Relaxed structures: Pm-3m YPd3(110) on I41md NbP(101)

5 cells of YPd3(110) on 6 of NbP(101), with [1-1-2] along [010]; the film is strained by +0.8% and +0.0% in the plane and −0.1% along its normal. The learned potential PET-MAD placed the film on the substrate, for up to three pairs of terminations. DFT then relaxed up to 6 Å on each side of the interface, with the rest of the substrate held and the rest of the film rigid, and the same atoms of each slab alone.

The strained slab of Pm-3m YPd3(110) alone (60 Pd and 20 Y atoms), relaxed in r2SCAN+rVV10:
80
Lattice="-10.0029 0 0 -3.3343 -11.8763 0 0 0 23.04" pbc="T T F"
Pd -11.09 -10.27 6.61
Pd -6.139 -10.342 6.61
Pd -9.472 -7.967 6.609
Pd -4.422 -7.894 6.61
Pd -2.804 -5.591 6.61
Pd -7.756 -5.52 6.61
Pd -6.138 -3.216 6.609
Pd -1.087 -3.144 6.61
Pd -9.473 -0.841 6.609
Pd -4.422 -0.769 6.61
Y -3.613 -10.306 7.842
Y -6.947 -7.931 7.842
Y -10.281 -5.556 7.843
Y -3.613 -3.18 7.842
Y -6.947 -0.805 7.843
Pd -8.614 -10.306 7.896
Pd -11.948 -7.931 7.895
Pd -5.28 -5.555 7.896
Pd -8.614 -3.18 7.895
Pd -1.946 -0.805 7.895
Pd -11.119 -10.311 9.347
Pd -6.11 -10.3 9.346
Pd -9.445 -7.925 9.346
Pd -4.45 -7.936 9.347
Pd -7.785 -5.561 9.347
Pd -2.776 -5.549 9.346
Pd -6.11 -3.174 9.346
Pd -1.116 -3.186 9.347
Pd -9.445 -0.799 9.346
Pd -4.45 -0.81 9.347
Y -8.615 -10.306 10.737
Y -11.949 -7.931 10.737
Y -5.28 -5.556 10.737
Y -8.615 -3.18 10.737
Y -1.946 -0.805 10.737
Pd -3.613 -10.306 10.761
Pd -6.948 -7.931 10.761
Pd -10.282 -5.555 10.761
Pd -3.613 -3.18 10.761
Pd -6.948 -0.805 10.761
Pd -11.114 -10.304 12.188
Pd -6.116 -10.307 12.187
Pd -9.45 -7.932 12.187
Pd -4.445 -7.929 12.188
Pd -7.779 -5.554 12.188
Pd -2.782 -5.557 12.187
Pd -6.116 -3.182 12.187
Pd -1.111 -3.179 12.188
Pd -9.45 -0.806 12.187
Pd -4.445 -0.803 12.188
Y -3.615 -10.306 13.605
Y -6.95 -7.931 13.605
Y -10.284 -5.555 13.605
Y -3.615 -3.18 13.605
Y -6.95 -0.805 13.605
Pd -8.614 -10.307 13.66
Pd -11.949 -7.931 13.66
Pd -5.28 -5.556 13.66
Pd -8.614 -3.181 13.66
Pd -1.946 -0.806 13.66
Pd -11.108 -10.294 15.125
Pd -6.125 -10.32 15.119
Pd -9.459 -7.944 15.119
Pd -4.439 -7.919 15.125
Pd -2.79 -5.569 15.119
Pd -7.774 -5.544 15.125
Pd -6.125 -3.194 15.119
Pd -1.105 -3.168 15.125
Pd -9.459 -0.819 15.119
Pd -4.439 -0.793 15.125
Y -8.614 -10.302 16.427
Pd -3.615 -10.307 16.376
Y -11.948 -7.926 16.427
Pd -6.949 -7.931 16.376
Pd -10.283 -5.556 16.376
Y -5.279 -5.551 16.427
Y -8.614 -3.176 16.427
Pd -3.615 -3.181 16.376
Pd -6.949 -0.806 16.376
Y -1.945 -0.801 16.427

The interface (48 Nb, 48 P, 60 Pd and 20 Y atoms), relaxed in r2SCAN+rVV10:
176
Lattice="-10.0029 0 0 -3.3343 -11.8763 0 0 0 38.4" pbc="T T F"
P -11.682 -10.108 7.173
P -8.348 -10.108 7.173
P -5.013 -10.108 7.173
P -10.015 -4.17 7.173
P -6.68 -4.17 7.173
P -3.346 -4.17 7.173
Nb -10 -6.245 8.377
Nb -6.665 -6.245 8.377
Nb -3.331 -6.245 8.377
Nb -8.333 -0.307 8.377
Nb -4.998 -0.307 8.377
Nb -1.664 -0.307 8.377
Nb -10.003 -9.576 9.022
Nb -6.669 -9.576 9.022
Nb -3.334 -9.576 9.022
Nb -8.336 -3.638 9.022
Nb -5.002 -3.638 9.022
Nb -1.667 -3.638 9.022
P -11.669 -7.706 9.525
P -8.334 -7.706 9.525
P -5 -7.706 9.525
P -10.002 -1.768 9.525
P -6.667 -1.768 9.525
P -3.333 -1.768 9.525
P -11.671 -10.895 10.409
P -8.337 -10.895 10.409
P -5.003 -10.895 10.409
P -10.004 -4.957 10.409
P -6.67 -4.957 10.409
P -3.335 -4.957 10.409
Nb -10.002 -7.276 11.439
Nb -6.667 -7.276 11.439
Nb -3.333 -7.276 11.439
Nb -8.335 -1.338 11.439
Nb -5 -1.338 11.439
Nb -1.666 -1.338 11.439
Nb -10.001 -10.465 12.251
Nb -6.667 -10.465 12.251
Nb -3.332 -10.465 12.251
Nb -8.334 -4.527 12.251
Nb -5 -4.527 12.251
Nb -1.665 -4.527 12.251
P -11.67 -8.643 12.776
P -8.336 -8.643 12.776
P -5.002 -8.643 12.776
P -10.003 -2.705 12.776
P -6.669 -2.705 12.776
P -3.334 -2.705 12.776
P -11.67 -11.846 13.576
P -8.336 -11.846 13.576
P -5.002 -11.846 13.576
P -10.003 -5.908 13.576
P -6.669 -5.908 13.576
P -3.334 -5.908 13.576
Nb -10.005 -8.209 14.644
Nb -6.661 -8.2 14.65
Nb -3.329 -8.202 14.646
Nb -8.332 -2.259 14.649
Nb -1.674 -2.268 14.643
Nb -5.001 -2.263 14.656
Nb -3.319 -11.403 15.448
Nb -8.327 -5.473 15.441
Nb -5.008 -5.46 15.444
Nb -1.685 -5.475 15.434
Nb -10.008 -11.404 15.454
Nb -6.656 -11.406 15.453
P -10.018 -3.648 15.927
P -11.663 -9.561 16.013
P -8.341 -9.573 15.978
P -4.978 -9.576 15.965
P -6.661 -3.627 15.992
P -3.349 -3.635 16
P -10.017 -6.836 16.739
P -6.645 -6.832 16.795
P -3.373 -6.845 16.784
P -8.335 -0.905 16.8
P -5.011 -0.905 16.793
P -1.624 -0.921 16.78
Nb -6.646 -9.142 17.776
Nb -8.392 -3.217 17.767
Nb -1.653 -3.224 17.819
Nb -9.969 -9.085 17.885
Nb -3.342 -9.108 17.863
Nb -4.991 -3.183 17.885
Nb -8.379 -6.351 18.532
Nb -11.679 -6.304 18.492
Nb -3.301 -0.443 18.532
Nb -4.975 -6.39 18.65
Nb -9.981 -0.387 18.597
Nb -6.683 -0.401 18.624
P -8.277 -10.579 19.107
P -5.007 -10.485 19.122
P -6.722 -4.61 19.089
P -11.642 -10.453 19.159
P -10.01 -4.533 19.166
P -3.324 -4.594 19.263
Pd -7.285 -2.574 20.149
Pd -7.876 -8.539 20.158
Pd -2.782 -2.45 20.265
Pd -5.306 -8.434 20.529
Pd -10.042 -6.996 20.477
Pd -5.108 -1.082 20.696
Pd -3.298 -10.237 20.826
Pd -7.072 -6.138 20.979
Pd -1.424 -4.746 21.164
Pd -7.98 -0.206 21.212
Y -9.838 -2.404 21.324
Y -2.902 -7.263 21.402
Y -5.223 -3.979 21.408
Y -9.891 -9.702 21.473
Y -6.064 -11.554 21.565
Pd -8.58 -4.617 22.718
Pd -7.093 -9.242 22.766
Pd -5.271 -6.908 22.878
Pd -2.073 -2.261 22.93
Pd -7.001 -2.236 22.861
Pd -3.66 -11.87 22.977
Pd -8.651 -11.706 23.002
Pd -10.426 -7.079 23.022
Pd -12.057 -9.426 23.061
Pd -3.431 -4.757 23.064
Pd -6.129 -4.575 24.216
Pd -6.161 -11.721 24.331
Pd -9.472 -9.364 24.321
Y -4.567 -9.357 24.29
Pd -2.844 -7.067 24.345
Y -7.81 -6.946 24.265
Y -11.038 -4.638 24.346
Pd -9.476 -2.302 24.267
Y -11.152 -11.799 24.372
Y -4.486 -2.222 24.384
Pd -8.643 -11.743 25.77
Pd -3.641 -11.743 25.77
Pd -11.977 -9.368 25.77
Pd -6.976 -9.368 25.77
Pd -10.31 -6.993 25.77
Pd -5.309 -6.993 25.77
Pd -8.643 -4.618 25.77
Pd -3.641 -4.618 25.77
Pd -6.976 -2.242 25.77
Pd -1.974 -2.242 25.77
Pd -11.154 -11.759 27.237
Y -6.143 -11.746 27.173
Y -9.477 -9.371 27.173
Pd -4.485 -9.384 27.237
Pd -7.82 -7.009 27.237
Y -2.808 -6.995 27.173
Pd -11.154 -4.634 27.237
Y -6.143 -4.62 27.173
Pd -4.485 -2.258 27.237
Y -9.477 -2.245 27.173
Pd -8.657 -11.764 28.601
Pd -11.992 -9.389 28.601
Pd -5.323 -7.014 28.601
Pd -8.657 -4.639 28.601
Pd -1.989 -2.263 28.601
Pd -3.624 -11.72 28.676
Pd -6.959 -9.344 28.676
Pd -10.293 -6.969 28.676
Pd -3.625 -4.594 28.676
Pd -6.959 -2.219 28.676
Pd -6.104 -11.693 29.936
Pd -9.438 -9.318 29.936
Pd -2.769 -6.942 29.936
Pd -6.104 -4.567 29.936
Pd -9.438 -2.192 29.936
Y -11.127 -11.714 30.163
Y -4.458 -9.339 30.163
Y -7.792 -6.963 30.163
Y -11.127 -4.588 30.163
Y -4.458 -2.213 30.163
Pd -8.441 -11.451 31.261
Pd -11.776 -9.075 31.261
Pd -5.107 -6.7 31.261
Pd -8.441 -4.325 31.261
Pd -1.773 -1.95 31.261

The strained slab of Pm-3m YPd3(110) alone (60 Pd and 20 Y atoms), relaxed in r2SCAN+rVV10:
80
Lattice="-10.0029 0 0 -3.3343 -11.8763 0 0 0 24" pbc="T T F"
Pd -3.47 -11.504 6.528
Pd -6.811 -9.137 6.525
Pd -10.142 -6.759 6.526
Pd -3.475 -4.38 6.527
Pd -6.813 -2.016 6.524
Y -6.137 -11.735 7.632
Y -9.473 -9.361 7.632
Y -2.804 -6.984 7.631
Y -6.138 -4.611 7.631
Y -9.474 -2.234 7.632
Pd -11.104 -11.709 7.809
Pd -4.441 -9.327 7.809
Pd -7.772 -6.956 7.809
Pd -11.107 -4.58 7.809
Pd -4.441 -2.201 7.809
Pd -8.62 -11.718 9.096
Pd -11.956 -9.346 9.091
Pd -5.286 -6.968 9.095
Pd -8.621 -4.594 9.093
Pd -1.953 -2.219 9.092
Pd -3.641 -11.751 9.16
Pd -6.975 -9.375 9.16
Pd -10.31 -7.001 9.16
Pd -3.641 -4.624 9.161
Pd -6.976 -2.25 9.16
Pd -6.136 -11.742 10.522
Pd -9.472 -9.366 10.522
Pd -2.802 -6.992 10.521
Pd -6.137 -4.615 10.522
Pd -9.472 -2.241 10.522
Y -11.129 -11.733 10.6
Y -4.46 -9.357 10.6
Y -7.795 -6.982 10.6
Y -11.129 -4.607 10.6
Y -4.461 -2.231 10.6
Pd -8.63 -11.734 12
Pd -3.628 -11.734 12
Pd -11.964 -9.358 12
Pd -6.963 -9.358 12
Pd -10.297 -6.983 12
Pd -5.295 -6.983 12
Pd -8.63 -4.608 12
Pd -3.628 -4.608 12
Pd -6.963 -2.233 12
Pd -1.961 -2.233 12
Y -6.13 -11.736 13.404
Y -9.464 -9.361 13.404
Y -2.795 -6.986 13.404
Y -6.13 -4.611 13.404
Y -9.464 -2.235 13.404
Pd -11.141 -11.75 13.467
Pd -4.472 -9.374 13.467
Pd -7.807 -6.999 13.467
Pd -11.141 -4.624 13.467
Pd -4.472 -2.249 13.467
Pd -8.644 -11.755 14.831
Pd -11.978 -9.379 14.831
Pd -5.31 -7.004 14.831
Pd -8.644 -4.629 14.831
Pd -1.975 -2.254 14.831
Pd -3.611 -11.71 14.906
Pd -6.946 -9.335 14.906
Pd -10.28 -6.959 14.906
Pd -3.611 -4.584 14.906
Pd -6.946 -2.209 14.906
Pd -6.091 -11.683 16.166
Pd -9.425 -9.308 16.166
Pd -2.756 -6.933 16.166
Pd -6.091 -4.557 16.166
Pd -9.425 -2.182 16.166
Y -11.114 -11.704 16.393
Y -4.445 -9.329 16.393
Y -7.779 -6.954 16.393
Y -11.114 -4.579 16.393
Y -4.445 -2.203 16.393
Pd -8.428 -11.441 17.491
Pd -11.763 -9.066 17.491
Pd -5.094 -6.69 17.491
Pd -8.428 -4.315 17.491
Pd -1.76 -1.94 17.491

The interface (48 Nb, 48 P, 60 Pd and 20 Y atoms), relaxed in r2SCAN+rVV10:
176
Lattice="-10.0029 0 0 -3.3343 -11.8763 0 0 0 35.84" pbc="T T F"
Nb -10.003 -6.092 6.565
Nb -6.669 -6.092 6.565
Nb -3.335 -6.092 6.565
Nb -8.336 -0.154 6.565
Nb -5.002 -0.154 6.565
Nb -1.667 -0.154 6.565
Nb -10 -9.603 7.254
Nb -6.666 -9.603 7.254
Nb -3.331 -9.603 7.254
Nb -8.333 -3.665 7.254
Nb -4.998 -3.665 7.254
Nb -1.664 -3.665 7.254
P -11.669 -7.694 7.52
P -8.335 -7.694 7.52
P -5 -7.694 7.52
P -10.002 -1.756 7.52
P -6.667 -1.756 7.52
P -3.333 -1.756 7.52
P -11.669 -10.839 8.612
P -8.335 -10.839 8.612
P -5.001 -10.839 8.612
P -10.002 -4.901 8.612
P -6.668 -4.901 8.612
P -3.333 -4.901 8.612
Nb -10.002 -7.252 9.515
Nb -6.667 -7.252 9.515
Nb -3.333 -7.252 9.515
Nb -8.335 -1.314 9.515
Nb -5 -1.314 9.515
Nb -1.666 -1.314 9.515
Nb -10.001 -10.429 10.413
Nb -6.667 -10.429 10.413
Nb -3.332 -10.429 10.413
Nb -8.334 -4.49 10.413
Nb -5 -4.49 10.413
Nb -1.665 -4.49 10.413
P -11.67 -8.581 10.889
P -8.336 -8.581 10.889
P -5.002 -8.581 10.889
P -10.003 -2.643 10.889
P -6.669 -2.643 10.889
P -3.335 -2.643 10.889
P -11.67 -11.846 11.7
P -8.336 -11.846 11.7
P -5.002 -11.846 11.7
P -10.003 -5.908 11.7
P -6.669 -5.908 11.7
P -3.334 -5.908 11.7
Nb -10.003 -8.206 12.765
Nb -6.669 -8.206 12.765
Nb -3.334 -8.206 12.765
Nb -8.336 -2.268 12.765
Nb -5.002 -2.268 12.765
Nb -1.667 -2.268 12.765
Nb -9.996 -11.416 13.579
Nb -6.668 -11.415 13.587
Nb -3.339 -11.421 13.588
Nb -8.344 -5.472 13.58
Nb -4.999 -5.479 13.567
Nb -1.65 -5.474 13.578
P -11.671 -9.592 14.08
P -8.324 -9.581 14.096
P -5.008 -9.576 14.098
P -9.982 -3.644 14.106
P -6.686 -3.648 14.095
P -3.322 -3.65 14.072
P -9.99 -6.853 14.914
P -3.292 -6.865 14.881
P -6.685 -6.838 14.882
P -8.318 -0.913 14.925
P -5.015 -0.914 14.914
P -1.684 -0.933 14.905
Nb -5.008 -3.222 15.918
Nb -3.33 -9.15 15.952
Nb -9.993 -9.143 15.963
Nb -6.658 -9.097 15.983
Nb -8.354 -3.2 16.044
Nb -1.649 -3.213 15.967
Nb -4.979 -6.381 16.659
Nb -11.65 -6.471 16.788
Nb -8.346 -6.392 16.812
Nb -10.012 -0.468 16.757
Nb -6.65 -0.51 16.824
Nb -3.342 -0.533 16.801
P -11.636 -10.56 17.23
P -5.037 -10.572 17.164
P -8.323 -10.537 17.19
P -3.294 -4.625 17.161
P -6.659 -4.575 17.254
P -10.026 -4.591 17.38
P -3.353 -7.776 18.12
P -4.875 -2.09 18.115
P -9.742 -8.072 18.162
P -6.573 -7.574 18.186
P -2.169 -2.29 18.233
P -8.575 -1.758 18.229
Pd -3.384 -10.153 18.77
Pd -6.458 -9.759 18.802
Pd -8.203 -4.007 18.979
Pd -10.117 -6.002 19.32
Pd -8.539 -11.288 19.372
Pd -4.893 -6.27 19.41
Pd -3.535 -3.945 19.379
Pd -1.269 -0.65 19.441
Pd -6.662 -1.739 19.509
Pd -11.613 -8.213 19.586
Pd -9.052 -8.786 20.409
Y -11.016 -10.952 20.585
Pd -9.116 -1.525 20.64
Y -7.557 -6.361 20.652
Y -10.928 -3.684 20.654
Pd -2.573 -6.074 20.835
Pd -5.886 -4.009 20.756
Y -4.054 -1.496 20.835
Y -4.369 -8.576 20.881
Pd -5.994 -10.96 21.027
Pd -3.405 -11.011 22.098
Pd -10.064 -6.211 22.127
Pd -8.399 -3.887 22.054
Pd -8.488 -10.989 22.183
Pd -11.785 -8.627 22.23
Pd -6.825 -8.606 22.236
Pd -5.097 -6.241 22.236
Pd -3.394 -3.825 22.218
Pd -6.706 -1.462 22.205
Pd -1.648 -1.461 22.244
Pd -10.935 -10.979 23.566
Y -9.287 -8.598 23.588
Pd -4.245 -8.615 23.649
Pd -7.606 -6.219 23.579
Y -2.555 -6.221 23.648
Pd -10.873 -3.862 23.571
Y -5.939 -3.85 23.611
Y -9.192 -1.494 23.63
Pd -4.233 -1.48 23.633
Y -5.918 -10.974 23.727
Pd -8.409 -10.979 25.057
Pd -3.411 -10.982 25.055
Pd -11.743 -8.604 25.057
Pd -6.745 -8.607 25.055
Pd -10.08 -6.232 25.055
Pd -5.074 -6.229 25.057
Pd -8.409 -3.853 25.057
Pd -3.411 -3.856 25.055
Pd -6.745 -1.481 25.055
Pd -1.74 -1.478 25.057
Y -10.913 -10.98 26.473
Pd -5.909 -10.981 26.528
Pd -9.243 -8.606 26.528
Y -4.245 -8.605 26.473
Y -7.579 -6.23 26.473
Pd -2.575 -6.231 26.528
Y -10.913 -3.855 26.473
Pd -5.909 -3.856 26.528
Pd -9.243 -1.48 26.528
Y -4.245 -1.479 26.473
Pd -8.403 -10.969 27.993
Pd -3.419 -10.994 27.987
Pd -11.737 -8.593 27.993
Pd -6.754 -8.619 27.987
Pd -10.088 -6.244 27.987
Pd -5.069 -6.218 27.993
Pd -3.42 -3.869 27.987
Pd -8.403 -3.843 27.993
Pd -6.754 -1.493 27.987
Pd -1.734 -1.468 27.993
Pd -10.913 -10.981 29.244
Pd -4.244 -8.606 29.244
Pd -7.578 -6.231 29.244
Pd -10.913 -3.856 29.244
Pd -4.244 -1.48 29.244
Y -5.909 -10.976 29.295
Y -9.243 -8.601 29.295
Y -2.574 -6.226 29.295
Y -5.909 -3.851 29.295
Y -9.243 -1.475 29.295
